Relaxed surfaces of Cu2SiZnS3Se (P1)

Miller indices refer to the conventional cell with roughly a = 5.3 Å, b = 5.3 Å, c = 6.4 Å, alpha = 65.6°, beta = 65.6°, gamma = 90.0°. A slab's termination, or an adsorbate's site, needn't be the most stable one. Unless it was free, the lattice is the bulk crystal's, which may come from another functional.

A (001) slab (12 Cu, 18 S, 6 Se, 6 Si and 6 Zn atoms), relaxed in r2SCAN+rVV10 with the first 20 atoms held:
48
Lattice="5.3075 0 0 0.0679 10.6351 0 0 0 29.8695" pbc="T T F"
Cu 5.293 2.774 12.298
Zn 2.785 5.309 12.344
Cu 5.327 8.092 12.298
Zn 2.819 10.627 12.344
Se 1.406 1.452 13.721
Se 1.44 6.769 13.721
S 4.027 3.958 13.764
S 4.061 9.275 13.764
Si 2.771 2.741 15.012
Si 2.805 8.059 15.012
Cu 0.041 5.302 15.059
Cu 0.075 10.619 15.059
S 3.981 1.452 16.243
S 1.522 3.993 16.245
S 4.015 6.77 16.243
S 1.556 9.311 16.245
Cu 2.651 0.143 17.526
Cu 2.685 5.46 17.526
Zn 0.143 2.677 17.572
Zn 0.177 7.995 17.572
Cu 2.919 5.513 8.108
Zn 4.556 7.5 8.089
Se 4.441 3.907 8.314
Se 3.962 9.723 8.299
S 1.282 1.362 8.466
S 1.273 6.709 8.692
Si 0.156 0.181 9.695
Cu 2.773 2.631 9.653
Cu 2.79 8.142 9.769
Si 0.138 5.246 9.869
S 4.128 1.314 11.01
S 1.408 4.008 11.031
S 4.176 6.599 11.018
S 1.313 9.43 11.013
Se 4.139 4.209 18.938
Se 4.166 9.459 18.917
S 1.361 1.331 19.037
S 1.471 6.696 18.971
Cu 3.095 2.317 20.147
Si 0.158 5.673 20.271
Cu 2.711 8.125 20.32
Si 0.273 10.573 20.379
Zn 3.297 4.496 21.424
S 4.068 6.676 21.469
S 1.41 9.42 21.606
S 4.105 0.999 21.658
Cu 5.237 2.783 21.705
S 1.113 4.542 21.882

A (20-1) slab (12 Cu, 18 S, 6 Se, 6 Si and 6 Zn atoms), relaxed in r2SCAN+rVV10 with the first 16 atoms held:
48
Lattice="5.3075 0 0 -0.0096 14.8758 0 0 0 23.6396" pbc="T T F"
Se 3.946 11.221 10.808
Zn 2.659 1.963 10.945
S 3.901 3.922 10.884
Si 2.645 5.665 10.851
S 3.854 7.447 10.882
Cu 2.525 9.28 10.89
Cu 2.547 13.206 10.887
S 4.037 0.095 10.963
Si 5.287 0.118 12.72
Se 1.28 5.674 12.676
S 1.189 1.9 12.751
Cu 5.167 3.733 12.759
Cu 5.188 7.659 12.756
S 1.361 9.424 12.832
Zn 5.291 11.292 12.814
S 1.225 13.251 12.753
Se 4.049 7.393 6.721
S 3.919 0.003 6.832
S 4.113 3.561 6.997
S 4.136 11.181 7.209
Cu 3.13 5.459 7.62
Si 3.326 1.805 7.742
Cu 2.983 9.233 7.654
Zn 2.955 13.012 7.776
Zn 5.106 7.487 8.813
Cu 5.01 0.063 8.855
Se 1.388 1.879 8.891
Cu 5.174 3.973 8.977
S 1.229 9.416 9.022
Si 0.006 11.157 8.976
S 1.422 5.653 9.092
S 1.114 13.06 9.06
Se 3.852 0.101 14.513
S 3.881 7.733 14.582
S 3.785 11.269 14.607
Cu 2.334 2.116 14.744
S 3.903 3.812 14.659
Zn 2.647 5.855 14.667
Si 2.575 9.477 14.66
Cu 2.203 12.995 14.816
Si 0.406 3.719 15.729
Cu 0.33 7.484 15.892
Cu 0.242 11.414 15.973
Zn 0.311 14.79 16.088
S 1.181 5.52 16.457
Se 1.46 9.406 16.589
S 1.148 2.046 16.704
S 1.369 13.09 16.885

A (023) slab (12 Cu, 18 S, 6 Se, 6 Si and 6 Zn atoms), relaxed in r2SCAN+rVV10 with the first 16 atoms held:
48
Lattice="5.3177 0 0 -0.0135 14.8584 0 0 0 23.6312" pbc="T T F"
Cu 5.178 3.832 10.805
S 3.861 5.674 10.823
Cu 0.002 7.461 10.927
Zn 5.295 11.321 10.929
Si 5.228 0.131 10.959
S 4.003 1.896 10.95
Se 3.843 9.39 10.954
S 3.971 13.228 10.95
S 1.192 0.13 12.69
Cu 2.496 13.147 12.672
Cu 2.651 1.917 12.794
Se 1.174 3.847 12.822
Zn 2.626 5.778 12.796
S 1.302 7.684 12.818
Si 2.545 9.446 12.826
S 1.321 11.211 12.818
S 3.883 1.929 6.897
S 3.958 9.455 6.945
S 3.811 12.953 6.901
Se 3.747 5.648 7.133
Cu 4.691 0.012 7.568
Cu 4.986 3.62 7.745
Zn 4.949 7.559 7.791
Si 4.572 11.269 7.819
Cu 2.678 9.507 8.839
Zn 2.819 1.991 8.851
S 1.091 11.23 8.905
Cu 2.846 13.002 8.956
Se 1.227 0.045 9.091
S 1.374 3.889 9.113
Si 2.576 5.647 9.071
S 1.431 7.522 9.135
S 3.863 9.364 14.525
Se 3.911 13.148 14.65
Zn 5.297 0.38 14.662
S 3.933 2.176 14.66
Si 5.212 3.952 14.744
S 3.995 5.737 14.689
Cu -0.003 11.14 14.691
Cu 0.228 7.511 14.839
Cu 2.138 2.031 15.933
Cu 2.171 5.79 16.017
Si 2.139 13.138 15.972
Zn 2.191 9.272 16.073
S 1.018 3.868 16.5
S 1.307 0.074 16.594
S 1.247 11.402 16.634
Se 1.053 7.577 17.059

A (112) slab (8 Cu, 12 S, 4 Se, 4 Si and 4 Zn atoms), relaxed in r2SCAN+rVV10 with the first 11 atoms held:
32
Lattice="6.4299 0 0 -0.0549 7.5369 0 0 0 26.2187" pbc="T T F"
Cu 4.184 0.051 10.937
Si 4.121 3.683 10.906
Zn 0.811 5.614 10.926
S 4.093 3.736 13.059
Se 0.934 1.776 13.159
S 0.898 5.688 13.244
S 3.946 7.461 13.231
Cu 5.128 5.609 13.798
Zn 5.089 1.837 13.97
Cu 1.976 3.811 13.981
Si 1.914 7.443 13.951
Se 5.52 1.841 6.899
S 5.507 5.784 6.918
S 1.987 7.52 7.013
Cu 3.508 6.12 7.818
Si -0.01 7.472 7.82
Zn 3.487 1.398 8.017
Cu 5.824 3.913 8.041
S 6.266 7.504 9.997
Se 3.072 5.524 10.065
S 3.094 1.931 10.199
S 6.154 3.684 10.236
Cu 0.905 1.817 10.758
S 1.925 7.466 16.113
S 5.16 1.887 16.301
S 1.703 3.61 16.259
Se 5.18 5.447 16.262
Cu 2.994 1.876 16.471
Cu 6.175 7.528 16.48
Zn 2.885 5.446 16.58
Si 6.173 3.578 17.303
S 6.223 3.523 19.257

A (110) slab (8 Cu, 12 S, 4 Se, 4 Si and 4 Zn atoms), relaxed in r2SCAN+rVV10 with the first 11 atoms held:
32
Lattice="6.4316 0 0 -0.0381 7.537 0 0 0 26.1739" pbc="T T F"
Cu 4.421 0.122 12.246
Cu 0.987 5.689 12.234
Si 4.362 3.755 12.27
Zn 1.148 1.917 12.353
S 3.37 2.002 13.016
S 6.391 3.818 12.989
Se 3.274 5.626 12.982
S 0.103 0.007 13.158
Si 0.13 0.004 15.314
Cu 3.187 1.938 15.278
Cu 0.151 3.909 15.289
S 2.177 7.394 6.955
Si 2.14 7.493 8.908
Cu 5.298 1.806 9.75
Zn 5.381 5.771 9.668
Cu 2.186 3.91 9.763
Se 1.154 1.833 9.894
S 4.129 0.007 9.956
S 1.143 5.811 9.956
S 4.366 3.768 10.106
Zn 3.3 5.671 15.4
S 2.158 0.057 15.989
Se 5.458 1.856 16.053
S 5.521 5.8 16.076
S 2.285 3.788 16.222
Cu 1.821 0.041 18.2
Cu 5.856 5.248 18.195
Zn 5.923 2.434 18.32
Si 2.425 3.806 18.402
S 1.514 2.02 19.217
S 4.422 3.862 19.208
Se 1.429 5.597 19.388

A (1-11) slab (8 Cu, 12 S, 4 Se, 4 Si and 4 Zn atoms), relaxed in r2SCAN+rVV10 with the first 11 atoms held:
32
Lattice="6.4679 0 0 0.0067 7.4891 0 0 0 26.1906" pbc="T T F"
Cu 5.201 5.713 12.246
Zn 5.237 1.789 12.27
Si 2.076 3.725 12.264
Cu 2.038 7.465 12.401
S 3.041 1.957 13.029
Se 6.395 3.772 13.021
S 3.071 5.493 12.995
S 6.349 7.443 13.162
Cu 2.979 1.963 15.292
Zn 3.022 5.529 15.316
Si 6.329 7.464 15.31
S 4.542 0.014 6.949
Si 4.394 0.022 8.897
Cu 0.924 1.913 9.725
Zn 0.968 5.686 9.677
Cu 4.283 3.775 9.769
Se 2.276 0.071 9.929
S 5.247 1.788 9.946
S 5.24 5.751 9.97
S 2.079 3.744 10.103
Cu 6.254 3.734 15.488
Se 4.174 0.024 16.037
S 0.862 1.744 16.026
S 0.846 5.714 16.088
S 4.072 3.696 16.239
Zn 0.448 2.299 18.198
Cu 0.412 5.129 18.169
Si 4.005 3.716 18.421
Cu 4.621 7.361 18.366
S 4.938 1.925 19.215
S 4.973 5.395 19.297
Se 1.917 3.738 19.357

A (1-11) slab (12 Cu, 18 S, 6 Se, 6 Si and 6 Zn atoms), relaxed in r2SCAN+rVV10 with the first 16 atoms held:
48
Lattice="6.4679 0 0 0.0067 7.4891 0 0 0 32.2828" pbc="T T F"
S 6.349 7.443 13.162
Cu 2.979 1.963 15.292
Zn 3.022 5.529 15.316
Si 6.329 7.464 15.31
Cu 6.283 3.715 15.448
S 0.849 1.743 16.041
Se 4.173 0.022 16.067
S 0.825 5.696 16.075
S 4.127 3.694 16.208
Cu 0.764 5.703 18.338
Zn 0.799 1.779 18.362
Si 4.107 3.714 18.356
Cu 4.068 7.455 18.494
S 5.071 1.946 19.121
Se 1.957 3.762 19.113
S 5.101 5.482 19.087
S 4.606 7.485 6.926
Si 4.416 0.008 8.87
Cu 0.914 1.916 9.741
Zn 0.965 5.66 9.7
Se 2.262 0.064 9.838
Cu 4.268 3.77 9.776
S 5.237 1.783 9.929
S 5.234 5.742 9.967
S 2.074 3.732 10.15
Zn 5.223 1.775 12.242
Cu 5.189 5.704 12.233
Si 2.065 3.718 12.318
Cu 2.023 7.471 12.264
S 3.028 1.938 13.035
Se 6.374 3.763 13.042
S 3.052 5.507 12.997
S 1.918 7.434 19.24
Cu 5.022 1.971 21.379
Zn 5.074 5.488 21.406
Si 1.873 7.456 21.387
Cu 1.834 3.724 21.584
Se 6.195 0.008 22.124
S 2.894 1.728 22.109
S 2.882 5.712 22.165
S 6.122 3.677 22.339
Cu 2.449 5.128 24.245
Zn 2.483 2.289 24.28
Si 6.045 3.705 24.522
Cu 0.191 7.348 24.455
S 0.51 1.911 25.307
Se 3.951 3.731 25.441
S 0.549 5.385 25.39

A (112) slab (12 Cu, 18 S, 6 Se, 6 Si and 6 Zn atoms), relaxed in r2SCAN+rVV10 with the first 18 atoms held:
48
Lattice="6.4299 0 0 -0.0549 7.5369 0 0 0 32.308" pbc="T T F"
S 4.093 3.736 13.059
Se 0.934 1.776 13.159
S 0.898 5.688 13.244
S 3.946 7.461 13.231
Cu 5.128 5.609 13.798
Zn 5.089 1.837 13.97
Cu 1.976 3.811 13.981
Si 1.914 7.443 13.951
S 1.886 7.496 16.104
Se 5.156 5.536 16.204
S 5.175 1.91 16.288
S 1.794 3.683 16.275
Cu 2.976 1.832 16.843
Cu 6.254 0.034 17.026
Si 6.191 3.666 16.995
Zn 2.881 5.596 17.015
S 6.163 3.718 19.149
Se 3.004 1.758 19.249
Se 5.536 1.861 6.895
S 5.523 5.802 6.916
S 2.008 7.533 7.015
Cu 3.526 6.127 7.826
Si 0.008 7.492 7.812
Zn 3.509 1.409 8.02
Cu 5.837 3.93 8.042
S 6.332 0.002 9.989
Se 3.068 5.497 10.058
S 3.121 1.917 10.209
S 6.172 3.708 10.239
Cu 0.929 1.846 10.757
Si 4.145 3.672 10.917
Zn 0.804 5.663 10.922
Cu 4.132 7.528 10.901
S 2.945 5.669 19.337
S 6.043 7.423 19.305
Cu 0.757 5.579 20.04
Si 4.004 7.422 19.985
Zn 0.724 1.821 20.101
Cu 4.048 3.794 20.08
S 4.012 7.449 22.156
S 3.78 3.589 22.348
S 0.808 1.863 22.419
Se 0.828 5.436 22.453
Cu 5.07 1.855 22.557
Cu 1.844 7.515 22.563
Zn 4.949 5.434 22.653
Si 1.841 3.538 23.427
S 1.927 3.452 25.378

A (110) slab (12 Cu, 18 S, 6 Se, 6 Si and 6 Zn atoms), relaxed in r2SCAN+rVV10 with the first 16 atoms held:
48
Lattice="6.4316 0 0 -0.0381 7.537 0 0 0 32.2616" pbc="T T F"
S 0.103 0.007 13.158
Si 0.13 0.004 15.314
Cu 3.187 1.938 15.278
Cu 0.151 3.909 15.289
Zn 3.31 5.704 15.397
S 2.16 0.067 16.033
Se 5.474 1.876 16.026
S 5.532 5.788 16.06
S 2.265 3.794 16.201
Cu 2.351 0.159 18.333
Cu 5.349 5.725 18.322
Zn 5.51 1.954 18.44
Si 2.292 3.791 18.358
S 1.301 2.038 19.104
S 4.322 3.854 19.077
Se 1.205 5.663 19.07
S 2.262 7.31 6.934
Si 2.161 7.451 8.88
Zn 5.362 5.75 9.691
Se 1.141 1.825 9.774
Cu 5.279 1.793 9.759
Cu 2.196 3.897 9.761
S 1.133 5.789 9.927
S 4.079 7.528 9.98
S 4.363 3.752 10.158
Zn 1.125 1.899 12.205
Cu 0.962 5.67 12.187
Cu 4.414 0.127 12.257
Si 4.361 3.744 12.332
S 3.326 1.997 13.021
S 6.399 3.792 13.005
Se 3.249 5.619 12.995
S 4.452 0.045 19.221
Si 4.504 0.027 21.371
Cu 1.094 2.009 21.357
Cu 4.501 3.913 21.415
Zn 1.24 5.717 21.483
S 0.092 0.102 22.06
Se 3.378 1.866 22.13
S 3.461 5.831 22.152
S 0.215 3.842 22.313
Cu 6.187 0.076 24.273
Cu 3.802 5.287 24.273
Zn 3.866 2.472 24.385
Si 0.367 3.846 24.491
S 5.885 2.056 25.293
S 2.367 3.898 25.286
Se 5.802 5.638 25.474
